Relaxed structures: Ta3RuSe8

In Ta3RuSe8, one Se atom in 16 (site 3 of 4) was replaced by Sb or Bi. All runs used one cell of 24 atoms, in which the atoms and the lattice relaxed.

Sb substituting for Se (site 3 of 4) in Ta3RuSe8 (Cm), 1 in 16, relaxed in r2SCAN+rVV10:
24
Lattice="-3.4597 0.0046 -5.8138 -3.4588 -0.0055 5.8133 1.7311 13.0825 -2.9185" pbc="T T T"
Se -1.732 11.495 -6.712
Ta -3.458 6.481 -5.558
Se -1.7 4.809 -4.659
Se -1.736 8.158 -4.638
Se -3.445 1.715 -3.801
Se -3.458 11.536 -3.79
Se 0 11.609 -3.674
Ta -5.191 0.081 -2.812
Ta -1.732 0.052 -2.832
Ta -5.123 6.412 -2.691
Ta -1.792 6.42 -2.691
Se -3.454 4.705 -1.744
Se -0.002 4.797 -1.749
Se 0.003 8.08 -1.749
Sb -3.459 8.544 -1.727
Se -1.727 11.489 -0.897
Se -1.731 1.567 -0.754
Se -5.189 1.674 -0.848
Ru -6.823 0.049 0.114
Ru -3.558 0.05 0.116
Ta -3.456 6.448 0.102
Se -1.756 4.799 1.154
Se -1.719 8.151 1.179
Se -3.476 1.71 2.016

Sb substituting for Se (site 3 of 4) in Ta3RuSe8 (Cm), 1 in 16, relaxed in rVV10 (doubtful: it relaxed to a cell whose proportions differ from the given one's by over 8%):
24
Lattice="-3.5176 -0.0038 -5.8956 -3.517 0.0037 5.8952 1.7589 13.045 -2.9399" pbc="T T T"
Se -1.77 11.408 -6.769
Ru -3.493 0.041 -5.754
Ta -3.517 6.465 -5.635
Se -1.731 4.765 -4.72
Se -1.76 8.171 -4.705
Se -3.505 1.745 -3.845
Se -3.517 11.512 -3.785
Se -0.002 11.503 -3.737
Ta -1.76 0.04 -2.871
Ta -5.277 0.079 -2.874
Ta -5.211 6.394 -2.716
Ta -1.821 6.398 -2.716
Se -3.514 4.652 -1.761
Se -0.001 4.747 -1.765
Se 0.002 8.092 -1.773
Sb -3.517 8.557 -1.778
Se -1.749 11.412 -0.873
Se -1.759 1.621 -0.802
Se -5.277 1.662 -0.826
Ru -3.544 0.047 0.143
Ta -3.515 6.436 0.114
Se -1.784 4.765 1.175
Se -1.755 8.173 1.191
Se -3.531 1.749 2.055

Bi substituting for Se (site 3 of 4) in Ta3RuSe8 (Cm), 1 in 16, relaxed in r2SCAN+rVV10:
24
Lattice="-3.4437 -0.0097 -5.7855 -3.4432 0.0091 5.7853 1.7233 13.3067 -2.8731" pbc="T T T"
Se -1.73 11.76 -6.639
Ta -3.447 6.518 -5.527
Se -1.688 4.85 -4.624
Se -1.748 8.224 -4.605
Se -3.436 1.741 -3.78
Se 0.006 11.727 -3.719
Se -3.436 11.912 -3.607
Ta -5.16 0.115 -2.807
Ta -1.716 0.089 -2.746
Ta -1.784 6.445 -2.657
Ta -5.113 6.455 -2.659
Se -3.453 4.737 -1.735
Se 0 4.837 -1.731
Se -0.007 8.154 -1.729
Bi -3.443 8.788 -1.717
Se -1.717 1.755 -0.855
Se -1.699 11.77 -0.853
Se -5.159 1.613 -0.724
Ru -3.292 0.098 0.092
Ru -0.141 0.096 0.09
Ta -3.45 6.495 0.091
Se -1.764 4.863 1.162
Se -1.706 8.235 1.177
Se -3.441 1.751 2.008

Bi substituting for Se (site 3 of 4) in Ta3RuSe8 (Cm), 1 in 16, relaxed in rVV10 (doubtful: it relaxed to a cell whose proportions differ from the given one's by over 8%):
24
Lattice="-3.4987 -0.0141 -5.8696 -3.4984 0.0144 5.8694 1.749 13.2989 -2.9037" pbc="T T T"
Se -1.764 11.709 -6.712
Ta -3.502 6.522 -5.609
Se -1.719 4.823 -4.686
Se -1.772 8.255 -4.674
Se -3.49 1.767 -3.829
Se 0.003 11.69 -3.755
Se -3.493 11.864 -3.66
Ta -5.243 0.114 -2.848
Ta -1.744 0.078 -2.794
Ta -1.815 6.445 -2.686
Ta -5.194 6.454 -2.688
Se -3.509 4.698 -1.753
Se -0.006 8.184 -1.755
Bi -3.498 8.828 -1.756
Se 0 4.805 -1.75
Se -1.745 1.766 -0.863
Se -1.725 11.723 -0.842
Se -5.242 1.651 -0.745
Ru -3.362 0.092 0.105
Ru -0.127 0.09 0.101
Ta -3.506 6.494 0.099
Se -1.789 4.84 1.184
Se -1.737 8.271 1.192
Se -3.498 1.783 2.045
